Relaxed point defects in SrKSiTe3 (C2/m)

Each is one defect in a periodic cell, named by the atoms that it adds and removes. Nearby atoms may have rearranged, and its site needn't be the most stable one. Unless it was free, the lattice is the bulk crystal's, which may come from another functional.

Sr in place of one Te atom (K8Si8Sr9Te23, charge +3, atomic moments summing to 0.4 μB), loosely relaxed in r2SCAN:
48
Lattice="-6.5564 -6.7271 8.8936 -6.5564 6.7271 8.8936 -9.1944 -6.7271 -8.735" pbc="T T T"
Si -9.08 -6.728 -7.507
K -10.611 -4.154 -4.385
Te -9.438 -6.721 -1.978
Te -13.108 -4.699 -1.952
Te -13.097 -8.768 -1.95
Te -9.043 -2.062 -1.893
Si -11.871 -6.73 -1.162
Sr -11.795 -2.397 -0.072
Sr -7.805 -4.462 0.031
Sr -3.859 -2.179 -0.024
Sr -15.718 -8.917 0.142
Sr -15.72 -4.542 0.156
Si -11.723 -6.724 1.194
Si -7.68 0.002 1.227
Te -10.493 -8.785 1.979
Te -14.096 -6.733 2.036
Te -10.498 -4.658 1.978
Te -6.544 -2.084 2
Te -2.256 -0.001 2.033
Te -14.349 -11.398 2.206
Te -14.342 -2.054 2.205
K -5.189 -4.439 4.4
K -13.042 -8.921 4.491
K -13.05 -4.531 4.484
K -17.164 -2.575 4.507
K -8.931 -2.614 4.525
K -8.933 2.621 4.533
Sr -13.487 0 4.781
Te -11.679 -2.069 6.77
Te -8.068 0.006 6.792
Te -11.681 2.067 6.771
Te -11.991 -6.716 6.93
Te -15.607 -4.67 6.995
Te -7.635 -4.679 7.027
Te -7.618 4.67 7.028
Te -19.788 -6.723 7.064
Si -10.431 0 7.614
Si -14.378 -6.726 7.776
Sr -18.343 -4.336 8.838
Sr -10.418 -4.537 8.886
Sr -14.366 -2.261 8.912
Si -10.495 0.001 9.97
Te -9.269 -2.051 10.732
Te -9.284 2.062 10.726
Te -12.851 -0.002 10.825
Te -13.112 -4.63 10.891
K -11.738 -2.282 13.292
Si -12.956 0.001 16.665

Si in place of one K atom (K7Si9Sr8Te24, charge +1), loosely relaxed in r2SCAN:
48
Lattice="-6.5564 -6.7271 8.8936 -6.5564 6.7271 8.8936 -9.1944 -6.7271 -8.735" pbc="T T T"
Si -9.118 -6.677 -7.383
Si -10.535 -4.955 -4.055
Te -12.744 -4.724 -2.363
Te -9.454 -6.76 -2.246
Te -9.122 -2.017 -1.997
Te -13.095 -8.849 -1.851
Si -11.808 -6.807 -1.236
Sr -7.868 -4.455 -0.081
Sr -11.807 -2.196 -0.035
Sr -4.016 -2.245 0.081
Sr -15.766 -8.962 0.292
Si -11.744 -6.656 1.123
Si -7.909 -0.024 1.254
Te -10.554 -4.592 1.873
Te -10.537 -8.697 1.95
Te -14.106 -6.601 1.978
Te -6.706 -2.113 1.997
Te -14.508 -2.111 2.07
Te -10.289 -0.048 2.084
Te -14.424 -11.376 2.254
Te -2.226 0.172 2.519
K -13.137 -9.015 4.514
K -5.344 -4.353 4.453
K -13.055 -4.316 4.549
K -9.19 -2.42 4.502
K -9.217 2.362 4.493
K -17.061 -2.697 4.566
Te -8.08 -0.042 6.909
Te -12.041 -6.687 7.03
Te -11.667 -2.106 7.023
Te -11.672 2.055 6.965
Te -7.88 4.753 7.043
Te -20.055 -6.66 7.125
Te -15.665 -4.657 7.058
Te -7.855 -4.604 7.094
Si -14.447 -6.738 7.801
Si -10.46 -0.017 7.759
Si -6.657 -6.66 7.88
Sr -6.642 2.269 8.83
Sr -14.354 -2.284 8.957
Sr -18.359 -4.49 9.054
Sr -10.496 -4.459 9.104
Si -10.483 -0.025 10.105
Te -9.272 2.07 10.843
Te -12.897 0.047 10.858
Te -13.246 -4.689 10.967
Te -9.263 -2.024 11.025
K -11.906 -2.245 13.349

Si in place of one K atom (K7Si9Sr8Te24, charge -1), loosely relaxed in r2SCAN:
48
Lattice="-6.5564 -6.7271 8.8936 -6.5564 6.7271 8.8936 -9.1944 -6.7271 -8.735" pbc="T T T"
Si -10.549 -4.581 -5.568
Te -9.149 -2.027 -1.916
Te -13.035 -8.829 -1.789
Te -9.479 -6.689 -1.833
Te -13.14 -4.719 -1.803
Si -11.849 -6.722 -1.024
Sr -4.015 -2.291 -0.186
Sr -11.811 -2.297 0.018
Sr -7.921 -4.467 0.075
Sr -15.787 -4.536 0.245
Si -15.692 -0.152 1.223
Si -7.864 0.013 1.239
Si -11.852 -6.745 1.329
Te -2.335 -0.151 1.918
Te -6.609 -2.038 1.979
Te -14.591 -11.493 2.098
Te -10.641 -8.815 2.139
Te -10.651 -4.65 2.088
Te -14.42 -2.101 2.096
Te -10.256 -0.048 2.071
Te -14.226 -6.79 2.2
K -5.245 -4.28 4.45
K -9.194 2.315 4.533
K -13.259 -9.22 4.569
K -13.141 -4.292 4.596
K -9.192 -2.352 4.56
K -17.017 -2.3 4.658
Te -12.112 -6.693 6.899
Te -7.806 -4.728 6.922
Te -11.824 1.983 6.906
Te -7.704 4.583 6.874
Te -19.896 -6.688 7.01
Te -8.185 0.017 7.041
Te -15.667 -4.603 7.073
Te -11.691 -2.083 7.16
Si -14.482 -6.719 7.786
Si -10.557 0.047 8.004
Sr -6.568 -2.281 8.871
Sr -10.49 -4.568 8.966
Sr -18.331 -4.485 9.026
Sr -14.439 -2.151 9.058
Si -10.457 0.09 10.403
Te -13.22 -4.654 10.944
Te -9.309 2.401 10.883
Te -9.049 -2.483 10.95
Te -12.994 0.112 11.006
K -11.612 -2.368 13.283
Si -13.095 -0.052 16.511

Si in place of one K atom (K7Si9Sr8Te24, charge -3), loosely relaxed in r2SCAN:
48
Lattice="-6.5564 -6.7271 8.8936 -6.5564 6.7271 8.8936 -9.1944 -6.7271 -8.735" pbc="T T T"
Si -9.113 -6.73 -7.546
Si -10.821 -4.519 -3.939
Te -9.501 -2.769 -2.473
Te -13.007 -4.767 -2.08
Te -9.501 -6.997 -1.81
Te -13.301 -8.811 -1.668
Si -11.88 -6.832 -1.063
Sr -7.91 -4.533 -0.176
Sr -11.724 -2.241 -0.193
Sr -3.965 -2.215 -0.077
Sr -16.032 -8.875 0.634
Si -7.833 0.065 1.057
Si -11.831 -6.666 1.282
Te -6.712 -2.109 1.848
Te -10.575 -4.584 1.944
Te -2.302 -0.194 1.942
Te -10.241 -0.042 1.938
Te -14.368 -2.081 1.966
Te -10.66 -8.737 2.132
Te -14.441 -11.433 2.181
Te -14.194 -6.528 2.175
K -5.236 -4.271 4.32
K -9.238 2.325 4.439
K -17.045 -2.455 4.545
K -9.164 -2.322 4.475
K -13.065 -4.21 4.649
K -13.217 -8.849 4.683
Te -11.748 2.138 6.772
Te -8.062 0.01 6.886
Te -7.785 4.785 6.878
Te -19.947 -6.625 6.953
Te -11.873 -6.458 7.085
Te -15.65 -4.54 7.081
Te -7.745 -4.496 7.107
Te -11.639 -2.054 7.072
Si -14.423 -6.804 7.598
Si -10.48 0.132 7.751
Sr -6.54 2.316 8.762
Sr -18.383 -4.453 9.01
Sr -14.368 -2.272 9.099
Sr -10.406 -4.375 9.277
Si -10.229 -0.156 10.049
Te -12.743 0.081 10.789
Te -9.163 2.129 10.754
Te -13.195 -4.68 11.082
Te -9.001 -2.775 11.851
K -11.933 -2.215 13.303
Si -13.103 0.101 16.633

Si in place of one K atom (K7Si9Sr8Te24, charge -2, atomic moments summing to 0.4 μB), loosely relaxed in r2SCAN:
48
Lattice="-6.5564 -6.7271 8.8936 -6.5564 6.7271 8.8936 -9.1944 -6.7271 -8.735" pbc="T T T"
Si -10.496 -4.631 -5.525
Te -9.16 -2.021 -1.911
Te -13.045 -8.826 -1.794
Te -9.475 -6.706 -1.829
Te -13.128 -4.717 -1.82
Si -11.853 -6.723 -1.031
Sr -3.984 -2.235 -0.159
Sr -7.906 -4.465 0.045
Sr -11.818 -2.309 0.039
Sr -15.772 -9.018 0.19
Si -7.88 0.019 1.245
Si -11.856 -6.737 1.324
Si -15.653 -0.198 1.297
Te -2.388 -0.101 1.913
Te -6.634 -2.04 1.974
Te -14.557 -11.426 2.102
Te -10.648 -8.811 2.128
Te -10.603 -4.673 2.078
Te -14.379 -2.246 2.07
Te -10.268 -0.044 2.082
Te -14.234 -6.748 2.18
K -5.236 -4.32 4.443
K -13.303 -9.2 4.539
K -9.205 2.33 4.525
K -13.137 -4.303 4.589
K -9.198 -2.368 4.569
K -17.013 -2.256 4.595
Te -7.714 4.59 6.84
Te -12.126 -6.674 6.916
Te -11.809 2.051 6.885
Te -19.878 -6.717 6.996
Te -7.772 -4.741 6.956
Te -8.188 0.002 7.025
Te -15.692 -4.598 7.083
Te -11.72 -2.059 7.147
Si -14.499 -6.71 7.792
Si -10.567 0.076 7.985
Sr -6.606 2.201 8.943
Sr -18.39 -4.495 9.047
Sr -10.46 -4.53 8.987
Sr -14.452 -2.155 9.061
Si -10.448 0.065 10.373
Te -13.233 -4.646 10.939
Te -9.325 2.39 10.855
Te -9.014 -2.517 11.043
Te -12.998 0.115 10.973
K -11.619 -2.366 13.272
Si -13.068 -0.086 16.562

Si in place of one Sr atom (K8Si9Sr7Te24, charge +2), loosely relaxed in r2SCAN:
48
Lattice="-6.5564 -6.7271 8.8936 -6.5564 6.7271 8.8936 -9.1944 -6.7271 -8.735" pbc="T T T"
Si -9.221 -6.512 -7.574
K -10.488 -4.381 -4.206
Te -9.694 -6.943 -1.857
Te -13.114 -4.65 -1.821
Te -9.024 -2.183 -1.831
Te -13.548 -8.818 -1.597
Si -12.073 -6.789 -1.021
Sr -7.874 -4.681 0.083
Sr -11.776 -2.191 0.058
Sr -3.973 -2.194 0.085
Si -15.749 -8.916 0.158
Sr -15.748 -4.266 0.159
Si -11.981 -6.838 1.303
Si -7.867 -0.049 1.251
Te -14.74 -10.922 1.851
Te -14.471 -7.009 1.919
Te -10.839 -4.716 2.036
Te -6.716 -2.177 1.988
Te -2.37 0.063 2.046
Te -10.616 -8.807 2.058
Te -14.388 -1.722 2.141
Te -10.243 -0.01 2.099
K -5.259 -4.375 4.361
K -9.242 -2.427 4.445
K -17.02 -2.437 4.497
K -9.091 2.376 4.474
K -13.056 -9.151 4.601
K -13.214 -4.347 4.574
Te -12.058 -6.726 6.948
Te -7.908 5.001 6.911
Te -19.928 -6.658 6.997
Te -15.708 -4.737 7.019
Te -11.68 -2.085 6.988
Te -11.475 2.001 7.009
Te -7.831 -0.277 7.127
Te -7.56 -4.199 7.193
Si -6.521 -6.512 7.725
Si -10.32 -0.113 7.745
Si -14.434 -6.777 7.797
Sr -10.479 -4.491 8.924
Sr -18.378 -4.494 9.025
Sr -14.429 -2.346 8.967
Si -10.235 -0.058 10.07
Te -8.762 -2.086 10.648
Te -13.157 -4.731 10.921
Te -12.614 -0.217 10.906
Te -9.194 2.083 10.867
K -11.833 -2.436 13.444

Si in place of one Sr atom (K8Si9Sr7Te24, charge -2), loosely relaxed in r2SCAN:
48
Lattice="-6.5564 -6.7271 8.8936 -6.5564 6.7271 8.8936 -9.1944 -6.7271 -8.735" pbc="T T T"
Si -9.214 -6.667 -8.009
K -10.544 -4.433 -4.353
Te -9.449 -6.763 -1.845
Te -9.041 -2.113 -1.838
Te -13.161 -8.726 -1.749
Te -13 -4.652 -1.744
Si -11.839 -6.749 -0.967
Sr -3.892 -2.297 -0.057
Sr -7.857 -4.537 0.12
Sr -11.796 -2.209 0.155
Sr -15.694 -4.622 0.298
Si -7.819 -0.003 1.243
Si -11.789 -6.714 1.394
Te -14.803 -11.164 1.809
Te -2.353 -0.017 1.814
Te -6.605 -2.081 2.013
Te -10.529 -8.802 2.102
Te -10.501 -4.637 2.112
Te -14.544 -1.9 2.051
Te -10.201 0.035 2.086
Te -14.099 -6.73 2.325
K -13.113 -9.241 4.501
K -13.135 -4.212 4.515
K -9.157 -2.326 4.54
K -9.132 2.295 4.548
K -5.278 -4.458 4.632
K -17.161 -2.312 4.57
Te -12.045 -6.724 6.898
Te -15.655 -4.661 7.039
Te -11.789 -2.039 6.995
Te -8.098 -0.067 7.036
Te -11.802 2.005 6.981
Te -7.801 4.207 7.024
Te -19.656 -6.754 7.057
Te -7.677 -4.074 7.196
Si -14.409 -6.732 7.782
Si -10.491 -0.009 7.759
Sr -10.44 -4.457 8.86
Si -6.874 -2.287 8.914
Sr -18.467 -4.442 8.998
Sr -14.436 -2.277 8.997
Si -10.476 -0.022 10.108
Te -9.168 -2.075 10.813
Te -13.133 -4.675 10.912
Te -9.317 2.048 10.938
Te -12.847 -0.074 10.987
K -11.807 -2.338 13.513
Si -13.166 0.005 16.068

Si in place of one Sr atom (K8Si9Sr7Te24, charge -4), loosely relaxed in r2SCAN:
48
Lattice="-6.5564 -6.7271 8.8936 -6.5564 6.7271 8.8936 -9.1944 -6.7271 -8.735" pbc="T T T"
Si -9.111 -6.729 -7.14
K -10.457 -4.523 -4.425
Te -9.118 -2.058 -1.916
Te -9.541 -6.777 -1.758
Te -12.962 -4.695 -1.773
Te -13.158 -8.717 -1.6
Si -11.861 -6.706 -0.619
Sr -3.907 -2.219 -0.069
Sr -7.854 -4.477 0.051
Si -15.479 -8.845 0.154
Sr -11.823 -2.299 0.252
Si -7.838 0.008 1.229
Te -14.759 -10.822 1.776
Si -11.865 -6.655 1.839
Te -14.649 -6.976 1.872
Te -2.587 -0.037 1.938
Te -10.446 -8.955 2.039
Te -6.549 -2.031 1.959
Te -10.232 -4.37 2.079
Te -14.511 -2.585 2.061
Te -10.21 0.036 2.098
K -13.149 -8.959 4.323
K -13.003 -4.575 4.316
K -5.206 -4.397 4.54
K -9.079 -2.405 4.548
K -17.005 -2.288 4.491
K -9.148 2.489 4.467
Te -8.232 0.043 6.747
Te -12.068 -6.708 6.908
Te -11.787 -2.062 6.919
Te -11.811 2.101 6.888
Te -15.688 -4.676 6.974
Te -7.671 -4.71 6.967
Te -7.735 4.666 6.951
Te -19.937 -6.767 7.2
Si -10.548 0.028 7.657
Si -14.449 -6.726 7.762
Sr -6.618 2.107 8.763
Sr -10.349 -4.451 8.861
Sr -14.447 -2.279 8.97
Sr -18.45 -4.448 9.099
Si -10.522 -0.019 10.027
Te -9.259 -2.032 10.8
Te -9.361 2.091 10.793
Te -13.105 -4.673 10.855
Te -12.892 -0.015 10.926
K -11.699 -2.374 13.405
Si -13.125 -0.006 16.932

Si in place of one Sr atom (K8Si9Sr7Te24, charge +1, atomic moments summing to 0.6 μB), loosely relaxed in r2SCAN:
48
Lattice="-6.5564 -6.7271 8.8936 -6.5564 6.7271 8.8936 -9.1944 -6.7271 -8.735" pbc="T T T"
Si -9.21 -6.564 -7.573
K -10.492 -4.361 -4.245
Te -9.615 -6.891 -1.879
Te -13.083 -4.645 -1.822
Te -9.035 -2.159 -1.838
Te -13.434 -8.791 -1.655
Si -11.998 -6.777 -1.035
Sr -7.874 -4.652 0.082
Sr -11.778 -2.204 0.076
Sr -3.968 -2.203 0.07
Si -15.746 -8.956 0.157
Sr -15.748 -4.355 0.159
Si -11.934 -6.804 1.296
Si -7.866 -0.037 1.251
Te -14.72 -11.019 1.902
Te -14.389 -6.938 1.971
Te -10.745 -4.702 2.035
Te -6.706 -2.155 1.995
Te -2.374 0.04 2.034
Te -10.598 -8.804 2.054
Te -14.425 -1.819 2.127
Te -10.244 0.005 2.093
K -5.255 -4.361 4.4
K -13.214 -4.383 4.525
K -17.076 -2.43 4.541
K -9.226 -2.407 4.484
K -9.089 2.342 4.527
K -13.072 -9.134 4.564
Te -7.87 4.904 6.923
Te -19.924 -6.684 7.01
Te -12.057 -6.715 6.954
Te -15.707 -4.722 7.023
Te -11.703 -2.079 6.988
Te -11.566 2.019 7.014
Te -7.586 -4.295 7.142
Te -7.917 -0.203 7.077
Si -14.436 -6.764 7.796
Si -10.37 -0.079 7.753
Sr -10.451 -4.465 8.928
Sr -18.408 -4.469 9.018
Sr -14.43 -2.326 8.966
Si -10.307 -0.045 10.085
Te -8.872 -2.058 10.706
Te -13.159 -4.717 10.916
Te -12.691 -0.167 10.927
Te -9.223 2.09 10.868
K -11.774 -2.43 13.398
Si -13.089 0.164 16.615

Si in place of one Sr atom (K8Si9Sr7Te24, charge -1, atomic moments summing to 0.4 μB), loosely relaxed in r2SCAN:
48
Lattice="-6.5564 -6.7271 8.8936 -6.5564 6.7271 8.8936 -9.1944 -6.7271 -8.735" pbc="T T T"
Si -9.219 -6.654 -7.75
K -10.522 -4.395 -4.308
Te -9.488 -6.782 -1.864
Te -13.022 -4.641 -1.778
Te -9.067 -2.114 -1.843
Te -13.227 -8.748 -1.732
Si -11.88 -6.757 -0.997
Sr -3.914 -2.265 -0.029
Sr -7.862 -4.56 0.107
Sr -11.799 -2.206 0.137
Sr -15.718 -4.532 0.223
Si -7.834 -0.004 1.246
Si -11.834 -6.731 1.355
Te -14.782 -11.134 1.862
Te -2.383 -0.013 1.922
Te -6.623 -2.087 2.003
Te -10.549 -8.793 2.088
Te -10.57 -4.647 2.083
Te -14.505 -1.91 2.108
Te -10.213 0.034 2.09
Te -14.194 -6.785 2.176
K -13.119 -9.165 4.511
K -5.237 -4.362 4.523
K -13.168 -4.328 4.506
K -9.168 -2.363 4.527
K -17.154 -2.363 4.596
K -9.109 2.33 4.56
Te -12.061 -6.722 6.923
Te -19.809 -6.727 7.039
Te -15.68 -4.676 7.039
Te -11.752 -2.066 6.98
Te -8.058 -0.101 7.029
Te -11.737 2.019 6.974
Te -7.789 4.493 6.965
Te -7.636 -4.293 7.145
Si -10.467 -0.028 7.743
Si -14.433 -6.739 7.787
Sr -10.438 -4.464 8.885
Si -6.785 -2.326 8.871
Sr -18.455 -4.431 9.011
Sr -14.431 -2.27 8.982
Si -10.421 -0.029 10.089
Te -9.072 -2.071 10.771
Te -13.143 -4.675 10.903
Te -9.279 2.07 10.894
Te -12.792 -0.087 10.975
K -11.741 -2.406 13.417
Si -13.119 0.029 16.397

Si in place of one Te atom (K8Si9Sr8Te23, charge +2), loosely relaxed in r2SCAN:
48
Lattice="-6.5564 -6.7271 8.8936 -6.5564 6.7271 8.8936 -9.1944 -6.7271 -8.735" pbc="T T T"
K -10.552 -4.247 -4.192
Te -13.021 -8.723 -1.852
Te -9.439 -6.633 -1.886
Te -9.034 -2.045 -1.867
Te -13.106 -4.624 -1.806
Si -11.808 -6.658 -1.041
Sr -15.687 -8.671 0.128
Sr -11.736 -2.307 0.134
Sr -3.988 -2.254 0.132
Sr -7.844 -4.472 0.151
Si -14.819 -11.821 0.318
Sr -15.74 -4.435 0.251
Si -15.917 -0.289 1.213
Si -7.897 0.031 1.249
Si -11.771 -6.675 1.314
Te -10.322 -0.009 1.983
Te -10.502 -8.712 2.092
Te -10.534 -4.638 2.124
Te -6.68 -2.006 2.087
Te -14.134 -6.701 2.216
Te -14.414 -2.007 2.207
Te -2.377 0.011 2.164
K -9.406 2.203 4.372
K -5.231 -4.257 4.475
K -9.23 -2.267 4.498
K -13.017 -4.31 4.613
K -16.977 -2.383 4.646
K -12.94 -8.972 4.67
Te -8.05 4.308 6.639
Te -8.095 0.091 6.905
Te -15.577 -4.622 6.995
Te -11.751 2.049 7.048
Te -11.978 -6.67 7.059
Te -11.612 -2.08 7.058
Te -7.678 -4.812 7.323
Te -20.178 -6.67 7.397
Si -14.393 -6.697 7.803
Si -10.455 0.026 7.81
Sr -14.368 -2.137 8.945
Sr -18.151 -4.289 8.968
Sr -10.569 -4.454 9.14
Si -10.406 0.031 10.16
Te -9.148 -2.037 10.921
Te -13.326 -4.604 10.953
Te -12.776 0.001 11.019
Te -9.214 2.101 10.965
K -11.84 -2.513 13.285
Si -13.491 -0.542 16.569

Si in place of one Te atom (K8Si9Sr8Te23, charge +4), loosely relaxed in r2SCAN:
48
Lattice="-6.5564 -6.7271 8.8936 -6.5564 6.7271 8.8936 -9.1944 -6.7271 -8.735" pbc="T T T"
K -10.415 -4.261 -4.254
Te -9.49 -6.622 -1.885
Te -13.161 -4.738 -1.926
Te -8.773 -2.146 -1.93
Te -13.059 -8.835 -1.727
Si -11.855 -6.715 -1.029
Sr -11.575 -2.334 -0.307
Sr -4.261 -2.334 0.065
Sr -15.575 -4.647 0.349
Sr -7.942 -4.546 0.318
Si -7.987 0.045 1.233
Si -11.801 -6.651 1.323
Te -10.452 -0.093 1.901
Te -10.826 -4.438 2.032
Te -14.226 -1.77 1.957
Te -10.268 -8.488 2.137
Te -6.743 -1.944 2.122
Te -2.447 -0.172 2.147
Te -14.149 -6.906 2.241
K -5.292 -4.079 4.392
K -9.246 -2.204 4.439
K -9.563 2.2 4.414
K -12.714 -8.877 4.686
K -13.032 -4.377 4.69
K -17.068 -2.454 4.776
Te -8.097 0.313 6.904
Te -15.651 -4.688 6.966
Te -8.074 -4.52 7.01
Te -11.942 1.921 7.045
Te -19.917 -6.501 7.141
Te -11.951 -6.539 7.14
Te -11.4 -2.159 7.109
Te -7.696 4.751 7.386
Si -6.621 -6.379 7.532
Si -14.379 -6.699 7.795
Si -10.439 0.059 7.839
Sr -14.276 -2.099 8.816
Sr -6.681 -2.005 8.752
Sr -17.988 -4.14 9.129
Sr -10.622 -4.437 9.327
Si -7.154 5.856 9.649
Si -20.755 -6.127 9.695
Si -10.373 0.069 10.191
Te -9.208 2.209 10.89
Te -13.533 -4.544 10.974
Te -9.109 -1.964 11.03
Te -12.734 -0.011 11.069
K -11.827 -2.539 13.287

Si in place of one Te atom (K8Si9Sr8Te23, charge -2), loosely relaxed in r2SCAN:
48
Lattice="-6.5564 -6.7271 8.8936 -6.5564 6.7271 8.8936 -9.1944 -6.7271 -8.735" pbc="T T T"
Si -9.023 -6.408 -7.438
K -10.416 -4.446 -4.476
Te -9.417 -6.723 -1.9
Te -9.132 -2.073 -1.854
Te -13.014 -8.786 -1.834
Te -13.006 -4.645 -1.84
Si -11.804 -6.721 -1.069
Sr -3.909 -2.212 -0.021
Sr -7.879 -4.484 0.073
Sr -11.871 -2.187 0.147
Sr -15.703 -9.096 0.24
Si -11.781 -6.708 1.285
Si -7.871 -0.002 1.256
Te -6.628 -2.069 2.011
Te -2.372 -0.083 1.951
Si -14.553 -11.269 2.08
Te -10.538 -8.754 2.069
Te -14.156 -6.703 2.109
Te -10.565 -4.632 2.052
Te -14.534 -2.073 2.061
Te -10.235 0.007 2.142
K -13.227 -9.256 4.413
K -13.188 -4.281 4.499
K -5.247 -4.345 4.496
K -17.043 -2.357 4.531
K -9.176 -2.421 4.525
K -9.178 2.408 4.548
Te -12.11 -6.71 6.923
Te -7.806 -4.676 6.891
Te -8.131 -0.047 6.947
Te -7.77 4.644 6.937
Te -19.927 -6.722 7.009
Te -11.722 -2.113 7.021
Te -11.749 2.034 6.983
Te -15.744 -4.668 7.063
Si -14.477 -6.721 7.795
Si -10.511 -0.025 7.764
Sr -6.552 2.264 8.887
Sr -10.411 -4.546 8.969
Sr -14.451 -2.261 8.956
Sr -18.558 -4.518 9.163
Si -10.503 -0.014 10.115
Te -13.202 -4.655 10.91
Te -9.246 -2.052 10.896
Te -12.894 -0.013 10.942
Te -9.308 2.08 10.852
K -11.792 -2.382 13.381
Si -13.097 0.033 16.736

Si in place of one Te atom (K8Si9Sr8Te23, charge -4), relaxed in r2SCAN:
48
Lattice="-6.5564 -6.7271 8.8936 -6.5564 6.7271 8.8936 -9.1944 -6.7271 -8.735" pbc="T T T"
Si -9.19 -6.728 -7.55
K -10.506 -4.251 -4.321
Te -9.41 -6.722 -1.925
Te -9.182 -2.037 -1.92
Te -12.919 -8.86 -1.768
Te -12.922 -4.592 -1.766
Si -11.775 -6.725 -1.05
Sr -7.839 -4.402 0.046
Sr -15.712 -8.968 0.131
Sr -15.709 -4.49 0.142
Sr -4.02 -2.208 0.089
Sr -11.684 -2.098 0.26
Si -11.73 -6.725 1.304
Si -8.361 0.002 1.412
Te -6.703 -2.035 2.038
Te -14.539 -11.382 2.124
Te -10.524 -8.788 2.088
Te -14.117 -6.732 2.134
Te -10.534 -4.655 2.088
Te -14.528 -2.067 2.126
Te -2.363 0 2.072
Si -10.439 -0.006 2.179
K -5.339 -4.334 4.326
K -9.247 -2.076 4.529
K -9.247 2.07 4.529
K -13.08 -9.073 4.601
K -13.086 -4.388 4.603
K -17.055 -2.47 4.572
Te -7.624 0.003 6.941
Te -19.97 -6.718 7.032
Te -12.122 -6.728 7.044
Te -15.747 -4.687 6.978
Te -7.825 -4.665 6.955
Te -11.815 -2.36 7.015
Te -11.82 2.356 7.017
Te -7.815 4.655 6.96
Si -10.413 0.001 7.167
Si -14.529 -6.724 7.949
Sr -14.394 -2.316 8.929
Sr -10.583 -4.518 8.988
Sr -18.24 -4.623 9.167
Si -10.428 0.003 9.641
Te -9.25 -2.024 10.745
Te -12.772 0.002 10.71
Te -9.253 2.03 10.75
Te -13.267 -4.673 10.932
K -11.889 -2.384 13.218
Si -13.152 -0.001 16.611

Si in place of one Te atom (K8Si9Sr8Te23, charge +1, atomic moments summing to 0.5 μB), relaxed in r2SCAN:
48
Lattice="-6.5564 -6.7271 8.8936 -6.5564 6.7271 8.8936 -9.1944 -6.7271 -8.735" pbc="T T T"
K -10.545 -4.306 -4.236
Te -9.421 -6.634 -1.864
Te -9.022 -2.046 -1.855
Te -13.004 -8.722 -1.821
Te -13.084 -4.628 -1.807
Si -11.798 -6.657 -1.032
Sr -15.699 -8.698 0.145
Sr -11.765 -2.266 0.121
Sr -3.978 -2.259 0.069
Sr -7.861 -4.461 0.183
Si -14.817 -11.803 0.265
Sr -15.745 -4.438 0.256
Si -15.927 -0.288 1.009
Si -11.767 -6.67 1.325
Si -7.865 0.023 1.275
Te -10.281 -0.045 2.017
Te -10.497 -8.708 2.101
Te -10.559 -4.612 2.128
Te -14.453 -1.992 2.133
Te -6.634 -2.016 2.093
Te -2.361 -0.028 2.068
Te -14.131 -6.701 2.226
K -9.427 2.18 4.377
K -13.054 -4.257 4.596
K -5.224 -4.319 4.551
K -16.984 -2.357 4.625
K -9.151 -2.332 4.565
K -12.92 -8.944 4.69
Te -8.092 4.126 6.696
Te -8.117 0.075 6.937
Te -15.583 -4.62 7.019
Te -11.824 1.999 7.044
Te -11.979 -6.625 7.056
Te -11.618 -2.103 7.073
Te -7.704 -4.652 7.336
Te -20.031 -6.614 7.406
Si -14.384 -6.692 7.822
Si -10.479 0.013 7.826
Sr -18.174 -4.325 8.993
Sr -14.365 -2.153 8.961
Sr -10.517 -4.446 9.158
Si -10.432 0.037 10.18
Te -13.302 -4.6 10.973
Te -9.168 -2.003 10.983
Te -12.808 0.006 11.029
Te -9.252 2.118 10.957
K -11.878 -2.431 13.38
Si -13.495 -0.518 16.32

Si in place of one Te atom (K8Si9Sr8Te23, charge +3, atomic moments summing to 0.5 μB), loosely relaxed in r2SCAN:
48
Lattice="-6.5564 -6.7271 8.8936 -6.5564 6.7271 8.8936 -9.1944 -6.7271 -8.735" pbc="T T T"
Si -9.516 -6.836 -7.652
K -10.502 -4.192 -4.176
Te -9.471 -6.705 -1.911
Te -13.097 -4.676 -1.875
Te -9.03 -2.003 -1.922
Te -13.084 -8.792 -1.784
Si -11.836 -6.711 -1.056
Sr -11.644 -2.4 0.016
Sr -7.853 -4.49 0.062
Sr -4.024 -2.231 0.137
Si -7.902 0.04 1.215
Si -11.805 -6.694 1.293
Si -13.736 0.462 1.342
Te -10.366 -0.012 1.983
Te -10.535 -8.715 2.105
Te -14.191 -6.691 2.141
Te -10.534 -4.663 2.066
Te -6.766 -2.03 2.058
Te -14.436 -1.947 2.111
Te -2.455 0.099 2.238
K -9.328 2.324 4.427
K -5.278 -4.179 4.469
K -9.285 -2.313 4.497
K -12.973 -8.96 4.615
K -12.927 -4.401 4.597
K -17.068 -2.416 4.692
Te -7.932 4.628 6.847
Te -8.133 0.073 6.853
Te -11.96 -6.702 7.045
Te -15.46 -4.555 6.967
Te -7.9 -4.592 6.989
Te -11.72 -1.98 7.021
Te -11.717 2.129 7.019
Te -20.087 -6.654 7.556
Si -6.907 -6.747 7.65
Si -14.37 -6.676 7.77
Si -10.485 0.072 7.785
Sr -6.628 -2.058 8.809
Sr -6.575 2.217 8.824
Sr -18.013 -4.268 8.902
Sr -10.596 -4.386 9.008
Sr -14.365 -2.102 9.027
Si -10.422 0.065 10.141
Te -9.211 -2.021 10.924
Te -9.178 2.127 10.931
Te -13.296 -4.635 10.957
Te -12.778 0.089 11.028
K -11.856 -2.449 13.313
